Relaxed structures from a DFT study of the Σ11 (77-1)/(-5-57)[1-10] asymmetric tilt grain boundary in fcc Ir

They can include metastable forms and reference structures, such as a clean host or a free molecule. Learned potentials proposed many of the starting structures, and made any amorphous part.

One form of the boundary (Ir63), relaxed in r2SCAN:
63
Lattice="2.7188 0 0 -1.3594 13.5259 -0.0058 0 2.5277 24.9097" pbc="T T T"
Ir -0.68 6.763 0
Ir -0.68 10.598 0.404
Ir 0.68 0.889 0.737
Ir 0.68 4.715 1.169
Ir 0.68 8.547 1.512
Ir 0.68 12.383 1.96
Ir 2.039 2.636 2.317
Ir 2.039 6.524 2.669
Ir -0.68 10.306 3.098
Ir 0.68 0.604 3.488
Ir 0.68 4.429 3.841
Ir 0.68 8.337 4.275
Ir 0.68 11.988 4.683
Ir 2.039 2.443 5.062
Ir 2.039 6.251 5.223
Ir -0.68 10.104 6.148
Ir -0.68 13.805 6.063
Ir 0.68 7.781 6.921
Ir 0.68 3.068 7.356
Ir 2.039 5.297 7.477
Ir 2.039 0.864 8.182
Ir -0.68 12.048 8.193
Ir 0.68 9.802 8.628
Ir 2.039 7.421 9.219
Ir 0.68 5.126 9.723
Ir 2.039 2.825 9.892
Ir -0.68 14.008 10.409
Ir 0.68 11.694 10.581
Ir -0.68 9.38 10.989
Ir 0.68 7.055 11.553
Ir 2.039 4.733 12.024
Ir 0.68 2.433 12.224
Ir 0.68 13.61 12.687
Ir -0.68 11.31 12.887
Ir 0.68 8.988 13.358
Ir 2.039 6.663 13.922
Ir 0.68 4.349 14.329
Ir 2.039 2.035 14.502
Ir -0.68 13.218 15.019
Ir 0.68 10.917 15.187
Ir -0.68 8.622 15.692
Ir 0.68 6.241 16.283
Ir 2.039 3.995 16.718
Ir -0.68 15.179 16.729
Ir -0.68 10.746 17.433
Ir 0.68 12.975 17.555
Ir 0.68 8.262 17.99
Ir 2.039 2.238 18.848
Ir 2.039 5.939 18.763
Ir -0.68 9.792 19.688
Ir -0.68 13.6 19.848
Ir 0.68 4.055 20.227
Ir 0.68 7.706 20.636
Ir 0.68 11.614 21.07
Ir 0.68 15.439 21.423
Ir 2.039 5.737 21.813
Ir -0.68 9.519 22.242
Ir -0.68 13.407 22.593
Ir 0.68 3.66 22.951
Ir 0.68 7.496 23.398
Ir 0.68 11.328 23.742
Ir 0.68 15.154 24.174
Ir 2.039 5.445 24.507

One form of the boundary (Ir62), relaxed in r2SCAN:
62
Lattice="2.7188 0 0 -1.3594 13.5259 -0.0012 -1.3594 -4.7442 24.5057" pbc="T T T"
Ir -0.68 6.763 0
Ir -0.68 10.584 0.431
Ir 0.68 0.898 0.743
Ir 0.68 4.717 1.144
Ir 0.68 8.54 1.552
Ir 0.68 12.355 1.969
Ir 2.039 2.702 2.274
Ir -0.68 6.459 2.682
Ir -0.68 10.322 3.125
Ir 0.68 0.652 3.357
Ir 0.68 4.429 3.873
Ir 0.68 8.198 4.226
Ir 2.039 2.409 5.026
Ir 2.039 -0.291 5.359
Ir -0.68 6.131 5.432
Ir 0.68 10.686 5.424
Ir -0.68 8.511 6.492
Ir 0.68 4.147 6.625
Ir 0.68 1.29 7.039
Ir 0.68 -1.318 7.39
Ir 0.68 10.051 8.112
Ir 0.68 7.375 8.51
Ir -0.68 5.089 8.757
Ir 0.68 2.78 9.085
Ir -0.68 0.336 9.289
Ir -0.68 11.495 9.969
Ir 0.68 9.169 10.515
Ir -0.68 6.907 10.812
Ir 0.68 4.611 11.123
Ir -0.68 2.263 11.341
Ir 0.68 -0.03 11.705
Ir -0.68 -2.373 12.253
Ir -0.68 8.81 12.8
Ir 0.68 6.517 13.164
Ir -0.68 4.168 13.382
Ir 0.68 1.872 13.693
Ir -0.68 -0.39 13.99
Ir 0.68 -2.715 14.536
Ir 0.68 8.443 15.216
Ir -0.68 5.999 15.42
Ir 0.68 3.691 15.748
Ir -0.68 1.404 15.995
Ir -0.68 -1.272 16.393
Ir -0.68 10.097 17.115
Ir -0.68 7.49 17.466
Ir -0.68 4.632 17.88
Ir 0.68 0.269 18.014
Ir -0.68 -1.906 19.081
Ir 0.68 2.649 19.074
Ir -2.039 9.07 19.146
Ir -2.039 6.371 19.479
Ir -0.68 0.582 20.279
Ir -0.68 4.35 20.633
Ir -0.68 8.127 21.148
Ir 0.68 -1.543 21.381
Ir 0.68 2.321 21.823
Ir -2.039 6.078 22.232
Ir -0.68 -3.575 22.537
Ir -0.68 0.24 22.953
Ir -0.68 4.063 23.361
Ir -0.68 7.881 23.762
Ir 0.68 -1.804 24.074

One form of the boundary (Ir65), relaxed in r2SCAN:
65
Lattice="2.7188 0 0 -1.3594 13.5259 -0.009 0 5.0079 25.6917" pbc="T T T"
Ir 1.359 1.914 0.265
Ir 1.359 5.743 0.558
Ir 1.359 9.567 0.931
Ir 1.359 13.395 1.338
Ir 0 3.712 1.771
Ir 0 7.478 2.142
Ir 0 11.363 2.43
Ir 1.359 1.635 2.944
Ir 1.359 5.454 3.315
Ir 1.359 9.273 3.624
Ir 1.359 13.165 4.06
Ir 0 3.313 4.53
Ir 0 7.3 4.874
Ir 0 11.087 4.992
Ir 1.359 5.145 5.895
Ir 1.359 1.414 5.972
Ir 1.359 12.613 6.695
Ir 1.359 7.842 7.23
Ir 0 10.088 7.213
Ir 0 5.604 8.024
Ir 1.359 3.295 8.075
Ir 1.359 14.571 8.458
Ir 0 12.18 8.977
Ir 1.359 9.86 9.441
Ir 0 7.549 9.746
Ir 1.359 5.191 10.255
Ir 0 2.893 10.497
Ir 0 14.12 10.801
Ir 1.359 11.775 11.29
Ir 0 9.443 11.714
Ir 1.359 7.134 12.078
Ir 0 4.81 12.561
Ir 0 16.021 12.838
Ir 1.359 13.707 13.134
Ir 0 11.383 13.617
Ir 1.359 9.074 13.981
Ir 0 6.741 14.405
Ir 1.359 4.397 14.894
Ir 1.359 15.624 15.198
Ir 0 13.326 15.44
Ir 1.359 10.967 15.949
Ir 0 8.657 16.254
Ir 1.359 6.337 16.718
Ir 0 3.945 17.237
Ir 0 15.222 17.62
Ir 1.359 12.912 17.671
Ir 1.359 8.429 18.482
Ir 0 10.675 18.465
Ir 0 5.904 19
Ir 0 17.103 19.723
Ir 0 13.372 19.8
Ir 1.359 7.429 20.703
Ir 1.359 11.216 20.821
Ir 1.359 15.204 21.165
Ir 0 5.352 21.635
Ir 0 9.244 22.071
Ir 0 13.062 22.38
Ir 0 16.882 22.751
Ir 1.359 7.154 23.265
Ir 1.359 11.039 23.553
Ir 1.359 14.805 23.924
Ir 0 5.121 24.356
Ir 0 8.95 24.764
Ir 0 12.774 25.137
Ir 0 16.603 25.43
